Relaxed structures from a DFT study of F on O's site in amorphous InGaZnO4

They can include metastable forms and reference structures, such as a clean host or a free molecule. Learned potentials proposed many of the starting structures, and made any amorphous part.

A periodic cell (FGa24In24O95Zn24, charge +1), relaxed in r2SCAN:
168
Lattice="12.9591 0 0 0 12.9591 0 0 0 12.9591" pbc="T T T"
O 7.572 0.449 0.152
O 10.447 0.622 0.194
Zn 1.18 10.186 0.2
O 3.333 5.699 0.266
In 5.361 6.157 0.387
In 10.268 2.655 0.556
Zn 11.279 9.796 0.556
Zn 8.751 8.29 0.786
In 12.01 6.908 0.976
O 0.445 0.923 1.138
O 2.779 9.694 1.142
Zn 11.829 12.719 1.135
O 9.708 4.546 1.214
O 7.669 6.774 1.192
O 12.639 10.963 1.304
O 6.661 2.579 1.517
In 2.524 4.268 1.598
O 10.46 8.323 1.551
In 4.357 11.04 1.573
O 3.492 12.919 1.632
O 6.11 9.59 1.679
O 8.956 11.42 1.701
Ga 7.099 0.846 1.904
O 4.006 2.919 2.046
Zn 1.65 12.648 2.113
O 0.82 7.007 2.198
O 5.584 5.362 2.26
Ga 7.355 10.826 2.342
O 0.612 3.957 2.403
O 6.174 12.287 2.445
O 10.94 2.498 2.582
In 2.264 8.379 2.624
Ga 5.63 3.56 2.686
Ga 3.677 1.329 2.855
O 11.482 6.001 2.95
Ga 7.645 6.305 2.995
O 4.134 7.69 3.03
O 8.478 0.971 3.123
In 12.882 2.036 3.073
Ga 12.566 10.928 3.247
Zn 9.835 12.504 3.23
O 11.717 12.589 3.17
In 10.164 4.319 3.28
Ga 0.383 5.575 3.263
O 1.423 11.19 3.329
O 1.923 1.284 3.497
O 2.818 5.229 3.527
O 8.116 4.616 3.636
Zn 10.603 7.868 3.625
Ga 4.565 6.015 3.822
O 4.216 10.707 3.791
In 5.505 9.014 3.884
O 11.863 9.403 3.947
O 7.389 10.005 3.952
O 5.066 1.319 4.095
O 6.317 6.966 4.135
O 8.799 7.327 4.141
Zn 5.138 12.334 4.437
O 5.36 4.122 4.475
O 1.921 8.863 4.646
Ga 2.447 10.809 4.894
In 8.039 1.051 5.087
O 0.505 5.479 5.085
O 12.926 1.75 5.161
O 9.417 12.092 5.177
O 10.82 4.046 5.334
Zn 7.177 4.485 5.303
Ga 1.747 1.157 5.441
O 3.052 12.613 5.37
Zn 8.103 10.693 5.544
In 2.403 4.736 5.577
O 11.281 7.242 5.588
Ga 7.475 7.67 5.557
O 4.012 6.26 5.702
O 6.72 12.432 5.738
In 12.873 8.943 5.753
In 4.868 2.542 5.925
O 2.755 2.703 5.894
Ga 11.792 5.483 5.884
O 0.637 10.94 5.909
O 7.064 2.64 6.05
O 5.971 8.78 6.02
Zn 11.43 2.32 6.202
In 3.025 8.084 6.319
O 8.645 8.955 6.473
O 9.567 1.492 6.582
O 7.092 6.025 6.582
O 3.392 10.158 6.56
Ga 10.221 8.024 6.893
Ga 9.929 12.591 6.882
O 1.141 7.961 7.159
O 1.389 0.373 7.261
Ga 5.31 6.015 7.298
O 11.376 9.399 7.259
Ga 0.147 11.898 7.343
O 4.74 1.009 7.447
In 3.369 12.149 7.425
O 4.816 4.202 7.523
Ga 6.311 12.803 7.508
O 11.542 12.793 7.646
Zn 8.101 2.435 7.726
O 2.068 5.114 7.67
O 12.106 5.449 7.684
O 4.289 7.474 7.956
In 5.346 9.437 7.966
O 8.729 11.72 7.995
O 12.456 2.464 8.147
O 9.61 6.869 8.169
O 5.299 11.474 8.166
Zn 8.584 9.794 8.359
Zn 8.046 5.757 8.452
In 0.758 6.532 8.537
Zn 1.381 1.736 8.636
Ga 3.329 4.234 8.645
O 7.131 0.986 8.667
O 8.306 3.883 8.907
Ga 12.175 4.084 8.869
Zn 11.869 9.571 9.11
O 0.118 11.069 9.056
O 6.17 6.138 9.191
O 7.042 9.07 9.178
Zn 11.617 1.003 9.265
O 2.946 2.575 9.312
O 2.725 12.319 9.383
Zn 8.53 0.013 9.611
In 4.857 1.554 9.552
O 9.856 1.45 9.789
O 12.328 7.699 9.758
O 9.958 9.288 9.838
O 4.149 9.409 9.814
O 10.819 4.423 10.094
O 0.474 4.796 10.091
In 10.33 7.039 10.131
In 4.231 7.368 10.086
Ga 9.378 3.188 10.229
O 3.74 5.267 10.182
Ga 1.12 12.035 10.247
O 0.345 0.809 10.422
Zn 6.022 4.642 10.371
F 2.017 7.299 10.351
Zn 7.127 7.701 10.502
O 5.878 2.816 10.766
O 8.486 6.385 10.779
In 3.875 11.19 10.807
O 5.011 12.94 10.794
O 8.206 11.822 11.143
Ga 9.069 10.154 11.194
Zn 0.332 7.639 11.428
Ga 12.047 4.843 11.607
In 2.204 4.993 11.581
O 1.851 11.249 11.706
O 5.486 7.607 11.814
Zn 6.381 12.446 11.94
O 8.794 3.227 11.969
O 10.833 6.243 12.161
O 7.972 9.029 12.165
In 0.633 1.886 12.271
O 11.943 3.145 12.302
O 6.574 4.857 12.303
O 10.307 10.899 12.324
Zn 6.784 2.835 12.484
O 0.432 5.894 12.452
O 5.15 10.958 12.517
O 2.088 3.235 12.638
In 8.628 5.385 12.642
Zn 6.045 9.272 12.678
O 12.822 8.7 12.867
Ga 9.14 12.316 12.927

A periodic cell (FGa24In24O95Zn24, charge +1), relaxed in HSE06:
168
Lattice="12.9591 0 0 0 12.9591 0 0 0 12.9591" pbc="T T T"
O 7.545 0.456 0.154
O 10.426 0.624 0.219
Zn 1.189 10.172 0.192
O 3.343 5.673 0.252
In 5.361 6.125 0.363
In 10.291 2.655 0.546
Zn 11.302 9.8 0.534
Zn 8.762 8.28 0.776
In 12.032 6.923 0.96
O 0.434 0.933 1.146
O 9.701 4.52 1.205
O 7.692 6.761 1.194
O 2.764 9.694 1.178
Zn 11.823 12.724 1.154
O 12.654 10.962 1.3
O 6.65 2.583 1.528
O 10.48 8.322 1.528
In 2.538 4.272 1.596
In 4.337 11.037 1.582
O 3.479 12.911 1.646
O 6.079 9.608 1.689
O 8.91 11.432 1.703
Ga 7.098 0.855 1.912
O 4 2.915 2.038
Zn 1.638 12.658 2.137
O 5.566 5.372 2.246
O 0.825 7.017 2.196
Ga 7.316 10.842 2.348
O 0.638 3.969 2.394
O 6.156 12.309 2.449
O 10.973 2.518 2.565
In 2.264 8.377 2.649
Ga 5.612 3.573 2.675
Ga 3.674 1.331 2.852
O 11.489 5.997 2.919
Ga 7.662 6.329 2.999
O 8.462 0.975 3.144
In 12.904 2.07 3.072
O 4.123 7.708 3.076
Ga 0.382 5.581 3.248
Ga 12.558 10.916 3.238
Zn 9.804 12.485 3.24
O 11.682 12.549 3.164
In 10.177 4.318 3.262
O 1.402 11.208 3.357
O 1.926 1.297 3.498
O 2.836 5.225 3.526
O 8.153 4.655 3.644
Zn 10.614 7.866 3.615
Ga 4.569 6.025 3.823
O 4.21 10.714 3.796
In 5.492 9.027 3.906
O 11.874 9.395 3.958
O 7.357 10.028 3.957
O 5.038 1.325 4.108
O 6.32 6.973 4.127
O 8.793 7.373 4.132
Zn 5.139 12.34 4.436
O 5.367 4.124 4.464
O 1.913 8.866 4.654
Ga 2.435 10.81 4.904
In 8.033 1.049 5.1
O 12.934 1.748 5.145
O 0.512 5.464 5.064
O 9.406 12.084 5.191
O 10.84 4.043 5.31
Zn 7.179 4.482 5.285
Ga 1.754 1.166 5.442
O 3.037 12.613 5.384
Zn 8.117 10.673 5.543
In 2.409 4.748 5.569
O 11.277 7.224 5.586
Ga 7.473 7.675 5.552
O 4.005 6.273 5.704
O 6.716 12.458 5.744
In 12.872 8.95 5.764
In 4.864 2.548 5.921
O 2.76 2.72 5.881
Ga 11.806 5.474 5.872
O 0.642 10.928 5.944
O 7.057 2.641 6.047
O 5.98 8.784 6.025
Zn 11.433 2.314 6.186
In 3.021 8.092 6.326
O 8.655 8.938 6.481
O 9.56 1.487 6.572
O 7.09 6.03 6.573
O 3.38 10.153 6.554
Ga 10.226 7.997 6.894
Ga 9.928 12.592 6.884
O 1.139 7.941 7.142
O 1.392 0.382 7.266
Ga 5.31 6.023 7.29
O 11.379 9.365 7.266
Ga 0.15 11.914 7.351
In 3.364 12.137 7.421
O 4.728 1.024 7.462
O 4.808 4.218 7.515
Ga 6.283 12.821 7.502
O 11.548 12.815 7.621
Zn 8.088 2.429 7.729
O 2.066 5.12 7.659
O 12.114 5.437 7.67
O 4.304 7.483 7.953
In 5.368 9.431 7.977
O 8.772 11.702 8.012
O 5.291 11.464 8.119
O 12.462 2.47 8.16
O 9.615 6.869 8.193
Zn 8.05 5.75 8.432
Zn 8.606 9.778 8.368
In 0.749 6.53 8.523
Zn 1.381 1.743 8.64
Ga 3.327 4.246 8.636
O 7.139 0.968 8.656
O 8.316 3.878 8.91
Ga 12.18 4.09 8.87
Zn 11.866 9.567 9.112
O 0.086 11.094 9.067
O 6.181 6.133 9.192
O 7.054 9.064 9.179
Zn 11.624 1.003 9.261
O 2.95 2.589 9.306
O 2.717 12.283 9.37
Zn 8.537 0 9.605
In 4.831 1.55 9.566
O 9.863 1.445 9.791
O 12.322 7.686 9.752
O 4.183 9.403 9.822
O 9.958 9.287 9.872
O 10.832 4.405 10.098
O 0.477 4.806 10.085
In 10.329 7.052 10.148
In 4.235 7.366 10.078
Ga 9.391 3.18 10.226
O 3.718 5.283 10.173
Ga 1.119 12.031 10.248
F 2.023 7.336 10.311
O 0.358 0.805 10.445
Zn 6.049 4.627 10.363
Zn 7.129 7.697 10.514
O 5.866 2.804 10.762
O 8.505 6.405 10.825
In 3.865 11.175 10.802
O 5.003 12.917 10.766
Ga 9.057 10.16 11.213
O 8.2 11.826 11.157
Zn 0.349 7.619 11.41
Ga 12.061 4.843 11.602
In 2.209 4.973 11.579
O 1.857 11.226 11.689
O 5.473 7.593 11.819
Zn 6.362 12.431 11.94
O 8.806 3.222 11.962
O 10.866 6.24 12.157
O 7.957 9.043 12.178
In 0.636 1.884 12.284
O 11.96 3.147 12.302
O 6.587 4.843 12.299
O 10.285 10.906 12.345
O 0.456 5.888 12.442
Zn 6.799 2.817 12.479
O 5.121 10.953 12.521
O 2.087 3.228 12.633
In 8.63 5.368 12.65
Zn 6.026 9.267 12.69
O 12.83 8.693 12.84
Ga 9.119 12.326 12.937

A periodic cell (FGa24In24O95Zn24, charge -1), relaxed in r2SCAN:
168
Lattice="12.9591 0 0 0 12.9591 0 0 0 12.9591" pbc="T T T"
O 7.53 0.414 0.131
Zn 1.175 10.056 0.094
O 10.368 0.607 0.263
O 3.312 5.633 0.272
In 5.309 6.184 0.352
Zn 11.263 9.784 0.485
In 10.141 2.627 0.666
Zn 8.732 8.318 0.794
In 12.004 6.916 0.91
O 0.409 0.925 1.092
Zn 11.828 12.687 1.066
O 7.647 6.799 1.188
O 2.707 9.747 1.209
O 9.506 4.477 1.318
O 12.64 10.933 1.253
O 6.649 2.568 1.484
O 10.45 8.331 1.539
In 2.497 4.244 1.629
In 4.325 11.033 1.565
O 3.483 12.922 1.61
O 6.038 9.569 1.657
O 8.913 11.375 1.677
Ga 7.051 0.825 1.873
O 4.007 2.912 2.05
Zn 1.628 12.647 2.037
O 5.594 5.367 2.233
O 0.798 6.961 2.173
Ga 7.307 10.788 2.3
O 0.58 3.941 2.426
O 6.145 12.263 2.422
In 2.244 8.33 2.599
O 10.891 2.515 2.681
Ga 5.63 3.566 2.655
Ga 3.661 1.321 2.846
O 11.437 6.007 2.914
In 12.85 2 3.043
Ga 7.624 6.288 2.975
O 4.119 7.66 3.004
O 8.447 0.946 3.074
O 11.678 12.568 3.109
Ga 12.55 10.916 3.185
Zn 9.802 12.468 3.178
Ga 0.304 5.559 3.264
O 1.379 11.271 3.342
In 10.148 4.351 3.362
O 1.907 1.284 3.467
O 2.829 5.209 3.539
Zn 10.593 7.86 3.602
O 8.097 4.622 3.686
Ga 4.565 5.995 3.824
O 4.201 10.707 3.788
In 5.472 9 3.869
O 11.86 9.397 3.923
O 7.362 9.985 3.923
O 5.063 1.3 4.076
O 6.303 6.968 4.116
O 8.787 7.327 4.117
Zn 5.119 12.323 4.434
O 5.355 4.111 4.451
O 1.933 8.891 4.597
Ga 2.422 10.816 4.872
In 8.031 1.05 5.042
O 12.901 1.715 5.132
O 0.492 5.469 5.077
O 9.406 12.064 5.133
Zn 7.139 4.484 5.326
Ga 1.728 1.148 5.415
O 10.848 4.125 5.438
O 3.038 12.612 5.364
Ga 7.463 7.666 5.536
Zn 8.079 10.679 5.515
In 2.392 4.737 5.589
O 11.275 7.243 5.608
O 4.02 6.259 5.71
In 12.861 8.946 5.736
O 6.724 12.426 5.7
O 2.752 2.684 5.842
In 4.854 2.534 5.905
O 0.639 10.931 5.922
O 7.053 2.621 6.032
Ga 11.867 5.532 6.038
O 5.949 8.777 6.009
Zn 11.455 2.371 6.207
In 3.052 8.088 6.281
O 9.561 1.475 6.527
O 8.633 8.949 6.463
O 3.372 10.16 6.547
O 7.092 6.034 6.551
Ga 9.917 12.578 6.832
Ga 10.223 8.039 6.914
O 1.14 7.872 7.011
O 1.369 0.386 7.253
O 11.372 9.423 7.26
Ga 0.139 11.9 7.342
O 4.753 0.992 7.414
Ga 5.328 6.019 7.369
In 3.364 12.146 7.421
O 4.819 4.192 7.505
Ga 6.331 12.787 7.477
O 11.518 12.781 7.618
Zn 8.125 2.409 7.692
O 2.021 4.987 7.665
O 12.284 5.558 7.829
O 8.685 11.735 7.943
O 4.27 7.463 8.009
In 5.314 9.413 7.985
O 12.424 2.499 8.08
O 5.306 11.465 8.114
O 9.64 6.851 8.17
Zn 8.537 9.799 8.348
Zn 8.107 5.699 8.375
O 7.127 0.987 8.648
Zn 1.37 1.76 8.639
Ga 3.336 4.215 8.643
In 1.03 6.691 8.672
O 8.44 3.854 8.829
Ga 12.306 4.11 8.913
O 6.287 6.038 9.107
Zn 11.823 9.579 9.139
O 0.088 11.079 9.056
Zn 11.609 1.035 9.197
O 7.005 9.075 9.185
O 2.986 2.537 9.285
O 2.684 12.338 9.368
In 4.893 1.553 9.517
Zn 8.536 0.016 9.588
O 4.063 9.505 9.743
O 9.866 1.439 9.802
O 12.257 7.773 9.84
O 9.886 9.325 9.802
O 10.861 4.448 10.094
Ga 9.426 3.196 10.223
O 3.766 5.254 10.191
In 10.327 7.027 10.166
In 3.698 7.523 10.176
Ga 1.078 12.062 10.241
O 0.305 0.832 10.387
O 0.503 4.132 10.367
Zn 5.872 4.695 10.405
Zn 6.936 7.56 10.357
O 5.88 2.833 10.739
O 8.47 6.496 10.85
In 3.805 11.224 10.823
O 4.991 12.941 10.77
O 8.169 11.827 11.105
Ga 8.998 10.136 11.178
Zn 0.518 7.606 11.352
In 2.191 4.895 11.574
Ga 12.017 4.734 11.661
O 5.364 7.596 11.708
F 2.362 8.197 11.714
O 1.8 11.322 11.73
O 8.784 3.247 11.947
Zn 6.357 12.406 11.903
In 0.568 1.954 12.215
O 10.776 6.123 12.242
O 6.544 4.882 12.295
O 7.914 9.128 12.255
O 10.273 10.906 12.28
Zn 6.783 2.866 12.448
O 0.408 5.862 12.373
O 11.831 3.107 12.481
O 5.102 10.944 12.5
Zn 5.973 9.228 12.617
O 2.094 3.177 12.716
In 8.617 5.402 12.656
O 12.74 8.654 12.785
Ga 9.098 12.286 12.914

A periodic cell (FGa24In24O95Zn24, charge -1), relaxed in HSE06:
168
Lattice="12.9591 0 0 0 12.9591 0 0 0 12.9591" pbc="T T T"
O 7.509 0.421 0.134
Zn 1.182 10.053 0.092
O 3.314 5.608 0.246
O 10.354 0.611 0.281
In 5.301 6.154 0.315
Zn 11.28 9.791 0.483
In 10.177 2.631 0.644
Zn 8.741 8.308 0.788
In 12.018 6.926 0.897
O 0.398 0.93 1.112
Zn 11.815 12.693 1.102
O 7.681 6.779 1.194
O 2.688 9.755 1.244
O 9.513 4.451 1.303
O 12.65 10.937 1.263
O 6.635 2.573 1.489
O 10.467 8.327 1.525
In 2.509 4.248 1.613
In 4.308 11.03 1.571
O 3.469 12.911 1.625
O 6.011 9.586 1.666
O 8.874 11.39 1.681
Ga 7.054 0.838 1.878
O 3.994 2.903 2.036
Zn 1.617 12.646 2.066
O 5.557 5.379 2.207
O 0.798 6.981 2.176
Ga 7.272 10.806 2.303
O 0.605 3.955 2.411
O 6.13 12.287 2.422
Ga 5.605 3.583 2.63
In 2.24 8.338 2.623
O 10.93 2.53 2.656
Ga 3.656 1.32 2.844
O 11.448 5.999 2.893
In 12.878 2.037 3.049
Ga 7.656 6.32 2.984
O 8.431 0.952 3.098
O 4.104 7.684 3.051
O 11.643 12.53 3.118
Ga 0.314 5.567 3.247
Ga 12.542 10.906 3.191
Zn 9.771 12.45 3.193
In 10.168 4.344 3.34
O 1.357 11.282 3.378
O 1.909 1.29 3.472
O 2.842 5.204 3.527
Zn 10.608 7.858 3.597
O 8.143 4.667 3.691
Ga 4.566 6.007 3.815
O 4.196 10.712 3.794
In 5.465 9.012 3.885
O 11.87 9.391 3.945
O 7.332 10.012 3.926
O 5.032 1.3 4.089
O 6.308 6.973 4.1
O 8.783 7.379 4.115
O 5.363 4.109 4.428
Zn 5.125 12.325 4.429
O 1.924 8.895 4.608
Ga 2.414 10.813 4.886
In 8.025 1.042 5.057
O 12.913 1.718 5.123
O 0.505 5.458 5.054
O 9.395 12.053 5.149
Zn 7.139 4.48 5.298
Ga 1.736 1.153 5.42
O 10.874 4.119 5.412
O 3.023 12.608 5.383
Ga 7.46 7.67 5.535
Zn 8.091 10.655 5.518
In 2.404 4.745 5.573
O 11.274 7.227 5.609
O 4.015 6.268 5.702
O 6.72 12.447 5.709
O 2.761 2.697 5.827
In 12.862 8.95 5.754
In 4.854 2.537 5.898
O 7.046 2.621 6.023
Ga 11.886 5.524 6.018
O 5.961 8.78 6.009
O 0.644 10.917 5.963
Zn 11.462 2.365 6.201
In 3.049 8.086 6.283
O 9.552 1.466 6.519
O 7.092 6.034 6.536
O 8.642 8.933 6.476
O 3.365 10.148 6.545
Ga 9.915 12.576 6.838
Ga 10.228 8.014 6.917
O 1.143 7.857 6.999
O 1.368 0.394 7.26
O 11.377 9.39 7.273
O 4.74 1.006 7.428
Ga 5.336 6.021 7.366
Ga 0.139 11.913 7.355
In 3.357 12.13 7.419
O 4.817 4.202 7.492
Ga 6.298 12.803 7.473
O 2.033 4.992 7.644
O 11.523 12.801 7.598
Zn 8.111 2.397 7.691
O 12.298 5.553 7.808
O 4.287 7.467 8
In 5.325 9.406 7.991
O 8.727 11.714 7.963
O 12.422 2.506 8.092
O 5.295 11.454 8.072
O 9.642 6.854 8.195
Zn 8.119 5.681 8.347
Zn 8.552 9.781 8.363
O 7.132 0.966 8.637
Zn 1.365 1.77 8.64
Ga 3.337 4.221 8.628
In 1.039 6.681 8.659
O 8.461 3.842 8.816
Ga 12.295 4.123 8.904
O 6.309 6.021 9.098
Zn 11.825 9.568 9.148
O 0.056 11.103 9.073
Zn 11.614 1.034 9.2
O 7.005 9.065 9.182
O 2.987 2.545 9.275
O 2.676 12.302 9.356
In 4.866 1.545 9.531
Zn 8.542 0.002 9.582
O 4.081 9.496 9.746
O 9.871 1.431 9.807
O 12.253 7.756 9.846
O 9.884 9.325 9.839
O 10.867 4.435 10.094
Ga 9.437 3.188 10.216
O 3.764 5.246 10.182
In 10.323 7.044 10.184
In 3.655 7.529 10.156
Ga 1.077 12.063 10.244
O 0.507 4.197 10.336
O 0.318 0.834 10.409
Zn 5.862 4.68 10.396
Zn 6.925 7.543 10.352
O 5.87 2.815 10.732
O 4.986 12.914 10.743
In 3.795 11.207 10.82
O 8.485 6.536 10.903
O 8.169 11.832 11.12
Ga 8.994 10.145 11.204
Zn 0.529 7.598 11.352
Ga 12.035 4.741 11.649
In 2.192 4.883 11.559
O 5.349 7.585 11.71
F 2.364 8.238 11.718
O 1.806 11.32 11.722
O 8.797 3.247 11.936
Zn 6.341 12.393 11.905
In 0.575 1.934 12.242
O 10.799 6.115 12.241
O 6.557 4.873 12.283
O 7.904 9.159 12.285
O 10.261 10.916 12.306
Zn 6.8 2.857 12.437
O 0.424 5.859 12.377
O 11.854 3.103 12.453
O 5.076 10.94 12.504
Zn 5.959 9.224 12.623
O 2.086 3.173 12.696
In 8.625 5.389 12.661
O 12.741 8.655 12.776
Ga 9.083 12.298 12.924
